Relaxed structures: Pm-3m YMg(100) on F-43m ZnS(100)

2 cells of YMg(100) on 2 of ZnS(100), with [01-1] along [001]; the film is strained by −0.1% and −0.1% in the plane and +0.3% along its normal. The learned potential PET-MAD placed the film on the substrate, for up to three pairs of terminations. DFT then relaxed up to 6 Å on each side of the interface, with the rest of the substrate held and the rest of the film rigid, and the same atoms of each slab alone.

The interface (8 Mg, 14 S, 8 Y and 14 Zn atoms), relaxed in r2SCAN+rVV10:
44
Lattice="3.7975 3.7975 0 -3.7975 3.7975 0 0 0 46.08" pbc="T T F"
S -0.004 1.899 6.623
Zn -0.004 0.452 8.232
Zn -0.002 3.349 8.231
S -1.901 3.801 9.494
S 1.893 3.801 9.496
Zn -1.876 5.699 10.848
Zn 1.87 5.699 10.85
S -0.003 1.899 12.176
S -0.003 5.697 12.205
Zn 0 0 13.531
Zn 0 3.797 13.531
S -1.899 3.798 14.874
S 1.899 3.797 14.874
Zn -1.899 1.899 16.216
Zn 1.899 1.899 16.216
S 0 1.899 17.559
S 0 5.696 17.559
Zn 0 0 18.901
Zn 0 3.797 18.901
S -1.883 3.797 20.224
S 1.883 3.797 20.265
Zn -1.892 1.939 21.596
Zn -1.892 5.655 21.596
S -0.004 1.714 22.949
S -0.004 5.879 22.949
Zn 0.542 3.797 23.722
Zn 2.858 3.797 24.593
S -1.16 3.797 25.554
Y 0.859 1.962 26.024
Y 0.859 5.632 26.024
Mg 2.842 3.797 27.978
Mg -1.032 3.797 28.094
Y 0.91 1.913 29.914
Y 0.91 5.68 29.914
Mg -0.984 3.797 31.824
Mg 2.814 3.797 31.824
Y 0.915 1.898 33.73
Y 0.915 5.695 33.73
Mg -0.983 3.796 35.608
Mg 2.815 3.796 35.608
Y 0.913 1.898 37.521
Y 0.913 5.695 37.521
Mg -0.984 3.796 39.469
Mg 2.813 3.796 39.469

The strained slab of Pm-3m YMg(100) alone (8 Mg and 8 Y atoms), relaxed in r2SCAN+rVV10:
16
Lattice="3.7975 3.7975 0 -3.7975 3.7975 0 0 0 26.88" pbc="T T F"
Y 0.919 1.902 6.813
Y 0.919 5.699 6.813
Mg -0.98 3.8 8.628
Mg 2.818 3.8 8.628
Y 0.92 1.901 10.509
Y 0.92 5.698 10.509
Mg -0.979 3.799 12.431
Mg 2.819 3.799 12.431
Y 0.92 1.9 14.337
Y 0.92 5.697 14.337
Mg -0.977 3.798 16.214
Mg 2.82 3.798 16.214
Y 0.918 1.9 18.128
Y 0.918 5.697 18.128
Mg -0.979 3.798 20.075
Mg 2.818 3.798 20.075

The interface (8 Mg, 14 S, 8 Y and 14 Zn atoms), relaxed in r2SCAN+rVV10:
44
Lattice="3.7975 3.7975 0 -3.7975 3.7975 0 0 0 46.08" pbc="T T F"
Zn 1.893 1.901 7.097
S -0.215 1.901 7.298
S 0.205 5.699 7.293
Zn -0.002 0.001 8.684
Zn -0.002 3.801 8.684
S -1.901 3.815 10.036
S 1.896 3.783 10.035
Zn -1.898 1.899 11.375
Zn 1.899 1.901 11.396
S 0 1.899 12.718
S 0 5.696 12.718
Zn 0 0 14.061
Zn 0 3.797 14.061
S -1.899 3.798 15.403
S 1.899 3.797 15.403
Zn -1.899 1.899 16.746
Zn 1.899 1.899 16.746
S 0 1.899 18.089
S 0 5.696 18.089
Zn 0 0 19.436
Zn 0.001 3.797 19.423
S -1.889 3.797 20.771
S 1.89 3.797 20.771
Zn -1.898 1.899 22.109
Zn -1.898 5.696 22.109
S 0.001 1.753 23.482
S 0.001 5.84 23.482
Zn 0 3.797 24.642
Y -1.899 1.899 25.626
Y -1.899 5.695 25.626
Mg 0.001 3.797 27.522
Mg -3.797 3.797 27.616
Y -1.898 1.898 29.463
Y -1.898 5.695 29.463
Mg -3.796 3.797 31.368
Mg 0.001 3.797 31.368
Y -1.898 1.898 33.274
Y -1.898 5.696 33.274
Mg -3.795 3.796 35.151
Mg 0.003 3.796 35.151
Y 1.898 1.898 37.065
Y 1.898 5.695 37.065
Mg -3.797 3.796 39.012
Mg 0.001 3.796 39.012

The interface (8 Mg, 14 S, 8 Y and 14 Zn atoms), relaxed in r2SCAN+rVV10:
44
Lattice="3.7975 3.7975 0 -3.7975 3.7975 0 0 0 46.08" pbc="T T F"
S -0.004 1.899 6.854
Zn -0.004 0.452 8.464
Zn -0.002 3.349 8.462
S -1.901 3.801 9.726
S 1.893 3.801 9.727
Zn -1.876 5.699 11.08
Zn 1.87 5.699 11.082
S -0.003 1.899 12.408
S -0.003 5.697 12.437
Zn 0 0 13.763
Zn 0 3.797 13.763
S -1.899 3.798 15.105
S 1.899 3.797 15.105
Zn -1.899 1.899 16.448
Zn 1.899 1.899 16.448
S 0 1.899 17.791
S 0 5.696 17.791
Zn 0 0 19.133
Zn 0 3.797 19.133
S -1.899 3.793 20.461
S 1.899 3.793 20.483
Zn -1.9 1.916 21.808
Zn -1.9 5.67 21.807
S -0.001 1.891 23.159
S -0.001 5.688 23.158
Zn 0.209 3.79 24.569
Zn 3.586 3.789 24.568
S -1.9 3.784 25.669
Mg 1.897 2.31 26.162
Mg 1.897 5.259 26.166
Y -3.629 3.784 27.956
Y -0.172 3.784 27.956
Mg 1.897 1.989 29.82
Mg 1.897 5.579 29.82
Y -0.002 3.784 31.718
Y -0.002 7.582 31.718
Mg -1.901 5.683 33.624
Mg 1.897 5.683 33.624
Y -0.006 3.787 35.519
Y -0.006 7.584 35.519
Mg -1.901 5.686 37.419
Mg 1.896 5.686 37.419
Y -0.005 3.786 39.25
Y -0.005 7.583 39.25

The strained slab of Pm-3m YMg(100) alone (8 Mg and 8 Y atoms), relaxed in r2SCAN+rVV10:
16
Lattice="3.7975 3.7975 0 -3.7975 3.7975 0 0 0 26.88" pbc="T T F"
Mg -1.903 5.684 6.763
Mg 1.895 5.684 6.763
Y -0.004 3.785 8.749
Y -0.004 7.582 8.749
Mg -1.903 5.684 10.662
Mg 1.895 5.684 10.662
Y -0.004 3.785 12.543
Y -0.004 7.582 12.543
Mg -1.903 5.683 14.449
Mg 1.895 5.683 14.449
Y -0.008 3.787 16.345
Y -0.008 7.585 16.345
Mg -1.903 5.686 18.245
Mg 1.894 5.686 18.245
Y -0.007 3.787 20.075
Y -0.007 7.584 20.075
